Relaxed crystal structures

TlH2SCl (Pmma), relaxed in r2SCAN+rVV10:
{"group": "Pmma", "cell": {"a": 8.838, "b": 4.514, "c": 5.741}, "sites": [["Tl", "2a", 0, 0, 0], ["H", "4k", 0.25, 0.2166, 0.3932], ["S", "2e", 0.25, 0, 0.5569], ["Cl", "2f", 0.25, 0.5, 0.0432]]}

TlCl (Cmcm), relaxed in r2SCAN+rVV10:
{"group": "Cmcm", "cell": {"a": 4.231, "b": 24.823, "c": 4.642}, "sites": [["Tl", "4c", 0, 0.4469, 0.25], ["Tl", "4c", 0, 0.1894, 0.25], ["Cl", "4c", 0, 0.3273, 0.25], ["Cl", "4c", 0, 0.0688, 0.25]]}

TlCl (Cmmm), relaxed in r2SCAN+rVV10:
{"group": "Cmmm", "cell": {"a": 4.942, "b": 18.063, "c": 4.054}, "sites": [["Tl", "2a", 0, 0, 0], ["Tl", "4j", 0, 0.3257, 0.5], ["Cl", "2c", 0.5, 0, 0.5], ["Cl", "4i", 0, 0.1718, 0]]}

TlH3S2 (Pmma), relaxed in r2SCAN+rVV10:
{"group": "Pmma", "cell": {"a": 8.773, "b": 4.798, "c": 5.812}, "sites": [["Tl", "2a", 0, 0, 0], ["H", "4k", 0.25, 0.2006, 0.3842], ["S", "2e", 0.25, 0, 0.5488], ["S", "2f", 0.25, 0.5, 0.0603], ["H", "2f", 0.25, 0.5, 0.8292]]}

TlH3S2 (Pmc21), relaxed in r2SCAN+rVV10:
{"group": "Pmc2_1", "cell": {"a": 4.467, "b": 5.897, "c": 8.879}, "sites": [["Tl", "2a", 0, -0.0946, 0], ["S", "2a", 0, 0.6084, 0.2946], ["H", "4c", 0.2173, 0.4641, 0.2417], ["S", "2b", 0.5, 0.1674, 0.1437], ["H", "2b", 0.5, 1.0256, 0.2626]]}

Tl4HSCl3 (R3m), relaxed in r2SCAN+rVV10:
{"group": "R3m", "cell": {"a": 10.204, "c": 7.827}, "sites": [["S", "3a", 0, 0, -0.01], ["H", "3a", 0, 0, 0.1619], ["Tl", "3a", 0, 0, 0.5587], ["Tl", "9b", 0.838, 0.162, 0.126], ["Cl", "9b", 0.1434, 0.8566, 0.3517]]}
